Relaxed structures from a DFT study of one Ti atom on free-standing graphene with a divacancy whose 4 rim atoms each carry one H

They can include metastable forms and reference structures, such as a clean host or a free molecule. Learned potentials proposed many of the starting structures, and made any amorphous part.

A slab (C70H4Ti, net moment 2 μB), relaxed in r2SCAN+rVV10:
75
Lattice="14.7285 0 0 -7.3642 12.7552 0 0 0 14" pbc="T T F"
H 13.524 0.192 5.586
H -6.597 11.809 5.586
C 8.025 10.896 6.214
C 5.422 12.399 6.214
C 6.742 10.243 6.278
C 5.498 10.961 6.278
C 6.743 8.832 6.515
C 4.275 10.257 6.515
C 11.613 0.362 6.57
C 5.52 8.138 6.619
C 7.976 8.131 6.603
C 4.286 8.85 6.619
C -5.495 10.239 6.571
C 3.052 10.974 6.603
C 5.522 6.725 6.737
C 7.975 6.723 6.722
C 3.062 8.145 6.737
C 9.22 8.835 6.65
C 1.833 10.269 6.722
C 3.039 12.403 6.65
C 9.184 0.351 6.793
C 9.197 1.766 6.828
C 11.664 1.76 6.842
C 6.746 4.6 6.848
C 4.295 6.024 6.829
C 6.747 6.016 6.764
C 9.205 6.011 6.803
C 3.068 6.733 6.829
C 10.436 6.714 6.828
C -4.29 8.13 6.792
C 0.609 8.144 6.847
C -3.071 8.849 6.828
C 1.835 8.852 6.765
C -4.309 10.983 6.843
C 0.602 10.978 6.804
C 0.595 12.395 6.829
C 6.732 0.348 6.886
C 6.742 1.767 6.905
C 7.968 2.475 6.865
C 10.43 2.471 6.855
C 5.521 3.896 6.918
C 7.973 3.891 6.856
C 10.432 3.887 6.886
C 4.299 4.612 6.926
C 9.202 4.598 6.851
C 11.662 4.587 6.909
C -3.066 6.005 6.884
C 1.843 6.03 6.925
C -1.843 6.723 6.903
C 0.613 6.73 6.917
C -1.843 8.139 6.864
C -0.618 8.851 6.856
C -3.077 10.269 6.856
C -0.621 10.269 6.853
C -1.852 10.978 6.888
C -1.86 12.394 6.911
C 4.269 0.345 7.016
C 5.515 2.476 6.967
C -1.837 3.871 7.014
C 3.075 3.913 7.036
C 1.85 4.62 7.035
C -0.615 6.015 6.965
C 4.292 1.773 7.063
C 3.076 2.5 7.14
C 12.892 2.455 7.074
C 0.625 3.915 7.139
C -0.612 4.604 7.062
C -4.322 12.394 7.076
C 1.858 1.816 7.314
C 0.642 2.519 7.313
Ti 7.142 12.372 7.292
C 1.817 0.37 7.398
C -0.59 1.76 7.397
H 1.363 0.048 8.415
H -0.642 1.206 8.414

A slab (C70H4Ti, net moment 3 μB), relaxed in r2SCAN+rVV10:
75
Lattice="14.7285 0 0 -7.3642 12.7552 0 0 0 14" pbc="T T F"
H 8.039 11.525 5.373
H 13.532 0.138 5.852
C 7.981 10.877 6.248
H 1.106 0.298 6.328
C 5.415 12.354 6.445
C 6.724 10.216 6.509
C -5.509 10.239 6.637
C 5.484 10.93 6.554
C 11.636 0.343 6.837
C 6.739 8.828 6.834
C 9.215 8.844 6.842
C -4.308 10.987 6.831
C 7.977 8.129 6.885
C 4.275 10.243 6.879
C 7.982 6.726 7.04
C -4.288 8.139 6.985
C 5.524 8.137 7.018
C 4.29 8.845 7.027
C -3.068 8.856 7.001
C -3.078 10.277 6.968
C 3.057 10.969 6.966
C -4.318 12.412 7.029
C 3.053 12.394 6.971
C 9.199 0.348 7.095
C 9.21 1.765 7.109
C 11.68 1.758 7.061
C 10.444 2.468 7.097
C 10.444 3.885 7.127
C 9.213 4.599 7.13
C 11.671 4.589 7.137
C -3.06 6.011 7.119
C 6.757 6.019 7.145
C 9.214 6.013 7.078
C 10.44 6.721 7.06
C -1.841 8.144 7.101
C -0.616 8.854 7.136
C -0.621 10.271 7.12
C 1.836 10.267 7.088
C -1.852 10.982 7.083
C 0.606 10.979 7.123
C -1.852 12.396 7.148
C 0.606 12.395 7.136
C 4.278 0.347 7.191
C 6.743 0.35 7.177
C 1.829 0.417 7.159
C 6.754 1.766 7.214
C 7.983 2.474 7.171
C -1.828 3.873 7.231
C 7.986 3.891 7.174
C 6.759 4.603 7.217
C -1.839 6.728 7.157
C 5.532 6.729 7.159
C 0.612 8.145 7.192
C 3.066 8.145 7.162
C 1.839 8.852 7.151
C 4.302 1.774 7.317
C 5.529 2.477 7.29
C 12.903 2.455 7.266
C 5.534 3.899 7.302
C -0.607 4.609 7.325
C -0.611 6.017 7.258
C 1.849 6.034 7.318
C 4.307 6.03 7.274
C 0.617 6.734 7.264
C 3.075 6.736 7.264
C 1.869 1.825 7.425
C 3.094 2.51 7.426
C 0.632 3.915 7.415
C 3.088 3.921 7.424
C 1.858 4.624 7.394
C 4.314 4.62 7.351
C 0.648 2.517 7.505
C -0.582 1.748 7.591
Ti 7.176 12.353 7.62
H -0.689 1.265 8.627

A slab (C70H4Ti), relaxed in r2SCAN+rVV10:
75
Lattice="14.7285 0 0 -7.3642 12.7552 0 0 0 14" pbc="T T F"
H -6.719 11.896 5.333
H 13.678 0.14 5.412
C 6.749 10.231 5.746
C 7.983 10.874 5.67
C 5.433 12.355 5.718
C 5.488 10.963 5.758
C 6.741 8.835 5.993
C -5.541 10.267 6.046
C 4.281 10.257 5.997
C 11.665 0.336 6.088
C 5.514 8.133 6.094
C 7.972 8.139 6.107
C 4.286 8.842 6.093
C 3.063 10.975 6.117
C 6.751 6.015 6.243
C 5.52 6.725 6.212
C 7.976 6.721 6.215
C 3.064 8.144 6.209
C 1.833 8.855 6.239
C 9.196 8.85 6.157
C 1.832 10.269 6.215
C 3.068 12.39 6.178
C 9.207 0.348 6.286
C 9.215 1.765 6.303
C 11.687 1.766 6.346
C 7.988 2.473 6.341
C 10.452 2.473 6.333
C 7.982 3.895 6.333
C 6.756 4.602 6.319
C 9.206 4.601 6.338
C 4.295 6.024 6.293
C 9.202 6.018 6.294
C 3.068 6.732 6.291
C 10.429 6.733 6.312
C -4.302 8.147 6.271
C -1.853 8.155 6.332
C 0.607 8.152 6.313
C -3.079 8.863 6.286
C -0.619 8.861 6.324
C -3.086 10.289 6.308
C -0.619 10.274 6.329
C -4.315 11.003 6.302
C 0.61 10.979 6.293
C 0.616 12.399 6.316
C 6.755 0.353 6.372
C 6.76 1.768 6.388
C 5.529 2.48 6.442
C 5.527 3.896 6.381
C 10.437 3.891 6.379
C 4.303 4.608 6.38
C 11.657 4.607 6.417
C -3.073 6.027 6.373
C -0.618 6.03 6.444
C 1.839 6.032 6.376
C -1.85 6.739 6.386
C 0.61 6.735 6.377
C -1.85 10.985 6.363
C -1.84 12.399 6.404
C 4.303 0.346 6.524
C 4.306 1.777 6.541
C -1.853 3.902 6.547
C 3.079 3.908 6.465
C 1.843 4.621 6.462
C 3.089 2.502 6.563
C 12.874 2.489 6.641
C 0.621 3.928 6.57
C -0.615 4.62 6.554
C -4.288 12.395 6.593
C 1.854 1.797 6.674
C 0.63 2.508 6.693
C 1.908 0.393 6.939
H -6.385 12.601 6.903
H 14.098 0.779 7.014
C -0.616 1.866 7.019
Ti 0.771 1.367 8.667

A slab (C70H4Ti, net moment 2 μB), relaxed in r2SCAN+rVV10:
75
Lattice="14.7285 0 0 -7.3642 12.7552 0 0 0 14" pbc="T T F"
H 1.483 0.276 5.991
H -0.505 1.416 6.006
H 7.851 11.327 6.012
H 5.888 12.467 6.027
C 1.882 0.434 6.997
C -0.567 1.849 7.007
C 7.926 10.91 7.022
C 5.484 12.321 7.033
C 11.64 0.344 7.311
C 11.659 1.772 7.344
C 12.885 2.504 7.299
C -5.523 10.253 7.303
C -4.297 10.984 7.337
C -4.275 12.412 7.291
C 1.868 1.833 7.398
C 0.652 2.535 7.401
C 6.711 10.221 7.431
C 5.495 10.924 7.435
C -3.072 10.277 7.549
C 4.287 0.349 7.559
C 10.435 2.479 7.556
C -1.843 3.888 7.566
C -3.07 8.862 7.65
C 9.205 8.868 7.572
C -1.846 10.983 7.648
C 3.076 12.407 7.579
C 6.748 0.353 7.732
C 9.207 0.359 7.672
C 4.298 1.78 7.685
C 9.208 1.773 7.655
C 3.081 2.501 7.703
C 0.624 3.919 7.708
C 10.433 3.894 7.653
C -0.609 4.613 7.691
C 11.657 4.603 7.666
C -3.07 6.022 7.733
C 10.432 6.735 7.735
C 7.973 8.143 7.704
C -4.294 8.154 7.667
C 6.739 8.837 7.73
C 4.282 10.255 7.735
C 3.065 10.977 7.71
C -1.844 12.398 7.661
C 0.615 12.403 7.737
C 6.753 1.771 7.767
C 5.52 2.478 7.801
C 7.978 2.481 7.753
C 7.978 3.897 7.799
C 9.205 4.606 7.755
C -0.615 6.021 7.803
C 9.207 6.021 7.773
C -1.844 6.735 7.767
C 7.978 6.735 7.813
C -1.842 8.15 7.75
C -0.615 8.859 7.797
C -0.615 10.276 7.752
C 1.842 10.278 7.816
C 0.61 10.985 7.773
C 3.073 3.904 7.882
C 5.524 3.897 7.899
C 1.843 4.614 7.883
C 6.752 4.605 7.889
C 6.751 6.023 7.908
C 0.611 6.733 7.9
C 5.519 8.142 7.905
C 0.611 8.151 7.889
C 1.839 8.859 7.909
C 4.29 8.852 7.906
Ti 0.011 0.007 8.009
C 4.299 4.607 7.958
C 1.839 6.028 7.959
C 4.296 6.023 8.008
C 3.067 6.732 8.008
C 5.524 6.727 7.969
C 3.063 8.148 7.97

A slab (C70H4Ti), relaxed in r2SCAN+rVV10:
75
Lattice="14.7285 0 0 -7.3642 12.7552 0 0 0 14" pbc="T T F"
H -0.646 1.79 5.907
H 7.999 10.98 5.88
Ti 0.023 0.021 6.475
C 7.935 10.841 7.031
C -0.577 1.917 7.063
C 0.655 2.584 7.446
C 6.704 10.167 7.405
C 5.51 12.314 7.435
C 11.673 0.335 7.47
C 1.854 0.435 7.493
C 11.687 1.771 7.525
C 1.862 1.861 7.524
C 12.893 2.518 7.477
C -5.536 10.237 7.453
C 5.496 10.89 7.473
C -4.327 10.982 7.524
C -4.31 12.417 7.501
C 3.074 12.393 7.536
C 9.209 0.349 7.602
C 4.288 0.36 7.564
C 6.748 0.354 7.646
C 4.301 1.785 7.642
C 3.091 2.527 7.639
C 4.269 10.225 7.6
C 3.059 10.968 7.61
C -1.848 12.404 7.613
C 0.614 12.4 7.64
C 6.757 1.769 7.695
C 9.218 1.765 7.661
C 5.529 2.48 7.724
C 7.988 2.473 7.728
C 10.45 2.47 7.666
C -1.838 3.91 7.713
C 0.632 3.953 7.693
C -0.612 4.638 7.745
C 7.972 8.115 7.72
C 4.278 8.824 7.74
C 6.728 8.801 7.663
C 9.197 8.845 7.688
C -3.09 10.282 7.664
C -0.627 10.281 7.724
C 1.832 10.273 7.704
C -1.858 10.988 7.664
C 0.604 10.985 7.684
C 3.082 3.929 7.768
C 5.529 3.895 7.811
C 7.986 3.886 7.803
C 10.443 3.886 7.777
C 1.855 4.639 7.82
C 4.308 4.614 7.841
C 6.757 4.595 7.844
C 9.212 4.593 7.827
C 11.661 4.607 7.819
C -0.619 6.04 7.844
C 7.979 6.715 7.83
C -4.303 8.148 7.805
C 3.053 8.14 7.826
C 5.504 8.115 7.796
C -1.853 8.16 7.825
C 0.603 8.159 7.84
C -3.083 8.867 7.77
C -0.626 8.867 7.799
C 1.831 8.858 7.796
C -3.071 6.026 7.867
C 1.839 6.043 7.89
C 4.295 6.021 7.893
C 6.751 6.006 7.866
C 9.21 6.009 7.855
C -1.85 6.745 7.861
C 0.609 6.748 7.873
C 3.065 6.734 7.892
C 5.521 6.712 7.879
C 10.429 6.73 7.862
H 13.675 0.012 8.073
H -6.313 12.731 8.12
